Relaxed structures: amorphous B43Al33Si24 oxynitride with 50% N

A learned potential made each cell by melting and quenching, and DFT then relaxed it at 0 K.

A cell of the glass, with its volume free (Al14B18N28O28Si11), relaxed in r2SCAN+rVV10:
99
Lattice="10.4614 0 0 0 10.4614 0 0 0 10.4614" pbc="T T T"
O 8.971 1.841 0.173
N 1.105 5.287 0.314
O 1.137 8.011 0.283
B 8.148 0.812 0.43
N 1.364 2.778 0.524
O 9.342 6.814 0.82
O 4.16 2.943 0.884
B 5.718 0.065 0.955
Si 0.504 6.72 1.022
B 1.002 4.08 1.092
N 5.258 6.966 1.135
N 2.139 10.35 1.234
N 6.96 0.789 1.323
B 5.393 5.747 1.651
B 3.243 9.632 1.885
N 4.704 10.046 1.939
O 10.404 0.703 2.013
B 1.3 0.479 2.251
N 5.619 4.645 2.343
Si 4.643 3.223 2.419
O 0.568 4.151 2.441
B 7.079 1.641 2.464
N 2.966 8.405 2.528
Al 4.753 8.038 2.606
N 0.995 6.754 2.692
B 9.445 0.801 3.073
N 8.375 1.87 3.065
N 5.787 2.021 3.12
B 1.789 7.883 3.159
O 3.341 3.371 3.348
O 1.83 0.624 3.5
Si 0.672 5.306 3.575
Al 4.9 0.336 3.684
O 4.932 6.706 3.962
Al 6.121 5.284 4.097
N 9.533 0.02 4.227
B 8.65 2.82 4.161
N 7.749 3.961 4.317
O 5.106 9.06 4.261
O 1.396 8.516 4.354
Al 0.806 10.236 4.642
B 8.452 5.191 4.694
Al 6.296 2.782 4.771
N 9.923 5.263 4.791
N 7.523 6.267 4.808
O 1.85 5.161 4.858
O 5.134 4.081 5.015
O 4.343 1.058 5.117
Al 3.291 3.83 5.064
O 9.434 2.481 5.228
Si 4.84 7.744 5.255
Al 8.722 0.908 5.646
B 7.445 7.349 5.709
O 6.928 1.47 5.792
Si 0.582 5.498 6.076
O 8.449 8.208 6.076
Al 1.823 8.362 6.09
N 3.452 7.585 6.195
Al 3.104 0.94 6.298
N 2.506 2.662 6.29
N 6.113 7.535 6.336
N 1.62 10.213 6.406
N 0.588 7.141 6.628
O 3.858 5.222 6.874
B 8.314 9.204 7.042
N 9.176 10.341 7.107
B 3.405 6.501 7.162
Al 5.903 1.541 7.266
O 5.223 3.086 7.526
N 0.849 4.663 7.509
O 4.451 0.404 7.588
Si 1.649 3.179 7.612
B 6.082 8.191 7.598
Al 0.349 0.276 7.711
B 10.302 7.207 7.77
N 7.12 9.087 7.904
Si 4.412 4.283 8.176
O 0.646 2.008 8.284
O 7.045 1.276 8.498
N 2.873 6.752 8.5
O 5.068 7.875 8.614
B 3.552 7.93 8.842
N 2.875 3.781 8.916
N 9.715 7.148 8.893
Al 1.707 5.407 9.047
Si 7.062 10.267 9.115
Si 4.13 0.046 9.184
O 5.244 5.154 9.224
N 3.066 9.168 9.341
O 0.583 10.4 9.522
O 3.225 1.292 9.627
Al 5.826 6.658 9.846
O 7.495 6.843 9.776
B 8.816 6.947 9.986
N 5.569 10.202 10.018
Al 0.161 1.68 10.152
O 8.277 10.087 10.161
Si 2.917 2.724 10.324
Si 1.66 9.452 10.328

A cell of the glass, with its volume free (Al15B20N29O29Si10), relaxed in r2SCAN+rVV10:
103
Lattice="10.816 0 0 0 10.816 0 0 0 10.816" pbc="T T T"
O 2.506 3.978 0.02
O 9.25 3.738 0.065
Al 5.328 1.106 0.205
Al 4.873 4.478 0.247
O 8.036 10.36 0.244
Al 8.223 5.099 0.608
O 6.545 4.31 0.735
N 9.471 6.538 0.85
N 2.62 9.137 1.067
Al 10.027 2.381 1.18
O 6.73 1.575 1.28
B 3.446 10.172 1.307
B 2.84 3.738 1.366
N 4.193 0.431 1.518
Si 7.85 0.318 1.678
N 3.965 4.457 1.819
B 10.461 6.801 1.823
O 9.127 1.201 2.02
N 2.267 2.652 2.084
Al 6.763 3.188 2.119
N 0.818 7.583 2.197
B 1.945 8.446 2.179
O 8.212 4.241 2.445
N 10.764 3.414 2.477
Al 3.433 1.518 2.825
N 7.361 10.163 2.921
B 1.283 3.26 2.963
B 4.423 4.133 3.115
O 10.182 6.008 3.087
Si 9.651 4.408 3.292
N 5.33 3.024 3.357
O 2.567 8.652 3.49
Al 0.655 6.996 3.969
N 2.611 0.532 4.091
N 3.893 4.987 4.222
B 7.279 9.931 4.181
N 1.656 3.732 4.286
B 2.403 4.927 4.478
B 4.667 6.059 4.464
N 5.564 7.001 4.585
Si 3.043 9.774 4.582
O 1.864 6.117 4.808
N 9.535 4.105 4.908
B 6.833 6.927 4.948
B 1.515 0.511 5.043
O 10.792 8.09 5.094
O 4.582 9.621 5.076
Al 5.774 2.975 5.152
O 8.047 6.726 5.232
Al 0.238 3.151 5.311
N 0.369 1.246 5.386
N 7.062 9.655 5.52
O 6.933 1.76 5.594
O 6.782 4.437 5.738
Al 8.475 5.095 5.943
B 5.661 9.819 5.924
N 1.851 9.991 5.907
Si 0.527 8.869 6.351
B 7.655 1.98 6.749
N 4.723 3.401 6.654
Si 10.397 0.744 6.829
O 3.359 1.44 6.891
N 8.792 1.15 7.009
O 0.44 3.473 6.968
Al 8.19 10.204 6.962
N 10.093 9.799 7.087
B 3.619 2.726 7.23
O 5.525 10.206 7.216
Si 6.13 4.079 7.282
Al 2.535 0.077 7.517
O 8.782 5.429 7.631
O 1.178 8.054 7.59
O 7.212 2.883 7.714
O 1.597 5.756 7.709
O 0.866 0.917 7.982
Si 1.266 4.216 8.074
N 2.782 3.391 8.308
N 6.381 5.37 8.267
B 1.649 6.969 8.282
B 7.801 5.63 8.531
Si 4.999 9.752 8.727
N 3.322 9.899 8.827
O 8.118 9.861 8.789
O 5.602 8.269 8.913
Al 9.937 9.348 9.015
O 0.235 4.289 9.351
Al 6.006 6.705 9.421
O 9.839 7.716 9.466
N 2.248 7.248 9.581
Si 0.809 0.845 9.7
Si 2.998 2.783 9.841
N 5.958 10.746 9.788
N 7.879 6.271 9.886
B 7.33 10.338 9.874
B 10.313 3.376 10.013
B 3.354 6.603 9.99
Al 2.11 9.095 10.015
N 0.521 10.044 9.953
O 2.356 1.322 10.081
N 10.605 2.003 10.298
N 4.522 6.083 10.316
B 9.147 6.959 10.319
O 4.61 2.681 10.361

A cell of the glass, with its volume free (Al14B18N28O28Si11), relaxed in r2SCAN+rVV10:
99
Lattice="10.1619 0 0 0 10.1619 0 0 0 10.1619" pbc="T T T"
O 3.504 3.408 0.02
Al 5.583 0.687 0.134
N 5.785 2.541 0.193
B 4.83 3.623 0.174
B 2.083 7.067 0.344
N 5.447 4.902 0.512
N 5.756 7.46 0.566
Si 4.47 8.716 0.599
N 1.69 5.681 0.686
O 8.561 6.816 0.676
N 3.253 7.565 0.973
Al 6.995 3.82 1.058
B 9.189 9.445 1.061
Si 7.281 7.623 1.272
O 7.939 9.138 1.438
N 0.067 1.627 1.539
Al 4.452 6.178 1.512
N 4.977 9.973 1.697
B 2.025 4.989 1.956
O 0.104 9.394 2.013
Si 9.874 3.117 2.246
B 0.392 0.61 2.403
N 8.215 3.639 2.405
N 1.024 4.15 2.46
N 3.34 5.117 2.786
O 7.059 7.073 2.773
Si 5.174 0.103 3.33
Al 4.284 3.477 3.705
B 8.452 3.685 3.811
O 4.022 7.212 3.822
Al 0.323 8.809 3.786
N 0.745 0.554 3.86
N 5.151 1.767 3.883
O 5.588 4.734 3.897
O 1.815 8.009 3.938
B 3.14 8.27 3.918
N 9.704 2.767 4.038
B 3.541 5.916 4.129
Si 7.371 8.003 4.058
N 6.526 9.472 4.101
Al 1.214 3.875 4.23
O 8.968 8.192 4.189
N 3.715 9.605 4.21
Al 2.587 1.004 4.632
B 10.086 1.516 4.619
N 2.671 2.859 4.619
N 8.081 4.633 4.777
Si 6.557 5.352 5.034
B 5.771 2.11 5.208
O 0.605 5.122 5.206
O 6.751 6.996 5.225
N 3.394 5.508 5.513
N 7.091 1.576 5.607
Si 6.753 10.103 5.679
B 3.792 9.604 5.831
Si 9.336 5.096 5.879
O 9.857 1.274 5.962
N 5.09 2.996 6.105
O 2.849 0.358 6.23
Al 3.36 3.658 6.176
O 5.207 9.858 6.377
O 7.825 9.246 6.497
O 6.225 5.017 6.611
O 8.924 6.454 6.557
O 3.623 8.157 6.644
Al 8.245 2.295 6.854
Si 3.272 6.517 6.931
B 6.023 3.679 6.985
O 9.243 3.839 6.976
Al 7.776 7.611 7.147
B 9.999 0.581 7.195
O 1.705 6.253 7.448
O 0.389 9.525 7.418
O 2.67 3.447 7.703
Al 4.907 8.824 7.834
N 6.931 3.172 7.976
O 6.214 7.672 7.951
N 9.252 1.347 8.162
O 4.195 6.146 8.226
B 0.938 6.492 8.517
Al 8.517 4.344 8.556
O 8.906 7.835 8.634
O 7.583 5.831 8.922
Si 0.129 8.773 8.865
B 8.497 0.558 9.146
N 9.976 5.651 9.082
Al 5.779 6.305 9.119
Si 2.323 2.905 9.168
O 1.904 1.336 9.255
B 6.945 2.403 9.301
N 1.274 7.677 9.389
N 4.538 9.64 9.355
N 7.221 0.908 9.463
B 8.776 6.563 9.459
Al 0.284 1.723 9.827
N 0.83 3.518 9.788
N 9.545 9.928 9.916
O 8.166 3.291 9.966
B 0.75 4.903 10.013

A cell of the glass, with its volume free (Al15B20N29O29Si10), relaxed in r2SCAN+rVV10:
103
Lattice="10.3103 0 0 0 10.3103 0 0 0 10.3103" pbc="T T T"
O 6.928 5.665 0.235
O 9.01 8.795 0.469
Al 8.965 0.346 0.699
O 5.815 9.977 0.821
O 0.222 4.188 1.099
Si 1.681 4.992 1.095
O 5.655 3.829 1.156
B 6.842 4.699 1.19
Al 1.713 2.209 1.305
N 2.788 3.754 1.33
Al 3.164 9.446 1.402
O 1.587 8.342 1.489
O 10.191 1.394 1.724
O 4.469 6.185 1.725
B 6.29 0.483 1.846
N 2.598 0.74 1.913
N 9.691 6.614 1.923
Al 8.351 7.865 1.937
N 7.711 0.492 2.04
N 7.839 4.452 2.113
Si 9.476 4.956 2.139
O 6.663 7.64 2.066
Al 4.187 4.535 2.198
O 1.809 5.912 2.476
Si 0.852 7.229 2.52
O 5.364 1.144 2.567
Si 5.178 7.378 2.557
O 4.268 8.739 2.565
B 0.067 1.472 3.099
B 2.334 1.031 3.252
B 8.154 3.817 3.425
N 1.333 2.105 3.508
N 8.79 8.718 3.505
Si 8.17 10.284 3.58
N 9.551 4.147 3.66
Al 4.807 0.363 4
O 0.698 7.793 4.035
N 9.544 0.913 4.149
O 5.177 6.919 4.139
O 7.273 3.15 4.154
N 4.444 4.599 4.162
O 2.997 0.322 4.268
Al 0.703 3.532 4.537
B 9.741 8.248 4.466
N 6.797 0.214 4.608
B 4.573 3.384 4.691
B 4.601 5.944 4.867
N 4.765 2.095 5.105
Al 6.729 1.969 5.221
O 1.757 4.588 5.338
O 4.846 9.596 5.506
B 6.228 9.601 5.589
Si 10.184 0.873 5.742
N 9.569 8.359 5.89
Al 2.972 10.092 5.993
O 0.08 2.531 6.052
O 1.132 0.015 6.214
N 4.226 6.339 6.257
B 8.521 9.171 6.386
N 7.088 8.908 6.468
B 4.288 2.032 6.577
O 2.603 8.458 6.552
O 8.949 0.238 6.745
B 1.706 4.953 6.669
N 7.146 2.223 6.941
B 2.983 7.107 6.896
Al 0.808 8.205 6.897
N 1.62 6.437 7.1
N 3.495 1.067 7.19
N 4.874 3.204 7.244
B 10.304 3.192 7.344
O 0.24 4.513 7.346
B 4.953 6.554 7.454
B 6.282 3.088 7.621
N 2.612 4.341 7.685
B 3.864 3.901 7.932
N 6.345 6.497 7.929
Si 6.721 8.186 7.972
Al 8.327 1.454 8.056
N 9.918 2.342 8.395
N 3.906 7.179 8.368
Al 0.218 6.013 8.52
O 8.16 8.433 8.642
N 5.469 9.143 8.728
O 8.823 5.702 8.802
N 0.216 8.057 8.794
N 6.699 3.737 8.89
Al 2.966 5.639 8.936
Al 3.223 0.935 9.031
Si 7.261 5.392 8.958
B 4.174 8.52 8.989
B 0.412 1.532 9.231
O 4.235 4.356 9.321
B 9.275 8.441 9.417
O 7.531 0.718 9.474
Si 5.934 0.27 9.654
O 10.13 0.403 9.688
N 4.88 1.639 9.662
O 1.739 1.793 9.69
N 3.117 9.238 9.75
Si 5.355 3.263 9.895
N 1.601 6.064 10.032
Al 1.597 8.011 10.022

A cell of the glass, with its volume free (Al14B18N28O28Si11), relaxed in r2SCAN+rVV10:
99
Lattice="10.2093 0 0 0 10.2093 0 0 0 10.2093" pbc="T T T"
N 6.992 0.972 0.086
Al 3.233 0.436 0.171
O 3.107 2.378 0.176
Al 6.749 4.281 0.219
O 0.564 7.188 0.392
Al 0.717 1.674 0.509
Al 4.333 5.712 0.5
B 7.95 1.829 0.734
O 9.242 1.656 0.755
Si 9.449 7.996 0.857
O 1.692 0.331 1.138
O 6.088 5.665 1.176
O 8.365 6.82 1.207
N 6.258 8.405 1.249
B 2.69 3.28 1.273
N 3.878 7.614 1.265
B 4.895 8.757 1.426
O 7.411 3.053 1.478
N 3.615 4.338 1.459
N 4.328 10.052 1.528
N 1.399 2.977 1.761
Si 6.908 6.946 1.884
B 2.82 7.37 2.319
N 9.833 8.993 2.28
O 5.299 2.085 2.508
B 3.202 4.871 2.701
N 2.561 6.112 2.837
B 0.544 7.993 2.83
Al 1.65 0.144 2.986
Si 4.606 0.688 2.967
Si 6.625 2.875 3.014
N 1.977 8.397 3.028
B 0.756 3.04 3.082
O 10.168 6.849 3.156
O 0.444 1.661 3.487
N 6.025 4.308 3.634
N 6.843 6.752 3.579
B 9.347 9.496 3.567
N 3.153 0.978 3.842
O 3.265 4.121 3.864
Al 1.053 5.733 3.896
N 0.438 4.044 4.002
O 5.62 10.147 3.978
B 6.105 5.659 4.146
N 8.048 9.45 4.125
N 7.364 2.073 4.3
B 2.5 7.844 4.382
N 0.255 9.862 4.533
O 3.769 8.132 4.621
Si 7.003 0.435 4.724
Si 4.643 4.196 4.696
B 0.2 1.116 4.796
Al 7.577 7.854 4.808
B 3.395 1.59 5.079
N 1.512 7.108 5.233
N 5.135 5.723 5.257
N 4.61 2.693 5.572
Al 0.24 3.759 5.819
Al 4.611 7.339 5.94
O 9.063 7.448 5.856
Al 0.392 8.52 5.88
N 0.201 1.814 6.037
Al 6.535 2.472 5.979
O 6.369 7.965 6.229
N 6.696 0.708 6.412
N 2.792 1.626 6.387
O 1.751 4.654 6.357
N 9.127 4.89 6.61
Si 1.908 6.227 6.71
B 8.788 6.296 6.676
B 3.736 2.611 6.778
O 4.176 9.395 7.028
Si 1.317 1.02 7.141
N 1.398 9.475 7.128
O 6.678 3.741 7.167
N 3.292 7.08 7.221
B 6.899 7.67 7.537
N 7.688 6.491 7.65
Si 2.855 8.693 7.621
Al 5.646 10.063 7.568
Si 7.837 4.731 7.755
O 0.788 6.645 7.84
N 3.787 3.297 8.018
O 6.55 8.679 8.455
N 1.389 1.637 8.769
B 4.912 3.76 8.781
Si 2.359 3.024 8.967
O 4.902 0.699 9.072
O 5.176 5.013 9.25
O 8.057 4.356 9.311
O 1.506 4.324 9.351
Al 1.175 6.041 9.436
O 3.021 8.898 9.41
O 5.706 2.899 9.619
B 5.845 1.502 9.708
O 2.907 6.486 9.747
O 8.842 8.955 9.948
Al 7.176 9.325 10.123
B 3.172 7.747 10.182

A cell of the glass, with its volume free (Al15B19N28O29Si10), relaxed in r2SCAN+rVV10:
101
Lattice="10.3272 0 0 0 10.3272 0 0 0 10.3272" pbc="T T T"
O 2.713 6.417 0.247
Si 8.133 7.077 0.193
B 8.875 9.514 0.164
O 6.646 6.383 0.449
B 0.969 10.02 0.353
O 7.025 1.063 0.479
O 3.079 3.591 0.569
O 0.353 4.044 0.828
O 4.675 1.496 0.861
B 9.984 5.216 1.048
Al 4.568 3.286 1.435
Si 1.756 3.597 1.481
N 6.542 3.721 1.462
N 8.586 10.014 1.539
B 7.25 0.13 1.606
Si 2.332 0.524 1.707
Si 6.24 5.456 1.676
O 8.617 7.519 1.699
N 1.045 9.757 1.789
O 4.635 5.243 1.892
Al 3.095 6.134 1.901
B 4.898 0.837 2.259
N 1.813 2.095 2.289
O 9.925 5.684 2.362
N 6.089 10.213 2.416
O 3.683 0.125 2.517
O 2.054 4.833 2.608
B 9.464 6.978 2.589
Al 9.884 9.617 2.781
O 6.927 6.119 3.004
N 5.022 2.169 3.13
Si 6.501 3.145 3.199
N 2.954 7.399 3.26
N 8.157 2.63 3.532
N 10.025 7.819 3.602
B 1.388 2.042 3.658
B 9.431 3.062 3.691
B 3.943 8.148 3.728
B 5.94 9.711 3.82
N 0.388 3.144 4.035
B 6.778 5.605 4.284
Al 1.386 7.302 4.321
N 6.154 4.322 4.358
Al 1.737 4.472 4.428
N 4.95 8.76 4.41
N 9.644 0.132 4.582
Al 3.715 2.089 4.608
O 3.371 3.844 4.609
Al 8.156 1.171 4.667
N 2.041 1.282 4.659
N 6.704 0.119 4.758
Al 9.644 8.694 5.192
O 7.194 6.353 5.34
O 1.176 8.691 5.437
N 1.302 5.873 5.456
Al 4.811 4.265 5.636
Al 0.672 0.794 5.787
B 6.573 0.356 6.135
B 7.32 7.38 6.261
O 8.401 8.196 6.257
N 4.525 2.373 6.417
O 4.3 5.765 6.381
Al 4.852 8.547 6.36
N 7.378 1.613 6.524
O 9.829 2.06 6.702
O 2.141 2.915 6.855
O 6.188 4.182 7.046
O 3.243 8.606 7.004
O 5.834 9.993 7.02
Si 1.636 8.72 7.055
B 8.689 1.42 7.213
Si 1.06 5.911 7.171
N 6.216 7.569 7.222
B 3.283 2.313 7.286
Si 6.035 2.588 7.325
N 0.815 10.16 7.433
O 0.754 7.479 7.627
N 10.23 4.769 7.708
B 3.762 5.676 7.651
Al 0.634 3.107 7.756
Al 6.08 5.796 7.919
O 8.832 0.412 8.092
N 2.436 5.595 8.131
O 7.743 5.843 8.405
O 3.305 1.589 8.466
Al 6.617 8.893 8.541
B 10.128 10.209 8.46
Si 9.005 4.941 8.843
N 4.555 5.749 8.879
N 5.987 2.271 8.967
O 1.052 2.182 9.153
B 2.167 1.425 9.294
O 8.551 3.417 9.277
B 3.187 5.941 9.395
O 5.395 9.748 9.488
N 7.966 8.58 9.75
N 10.158 9.796 9.836
Si 5.539 0.937 9.892
Al 7.279 2.792 10.24
N 2.203 0.409 10.319
N 9.323 5.832 10.289
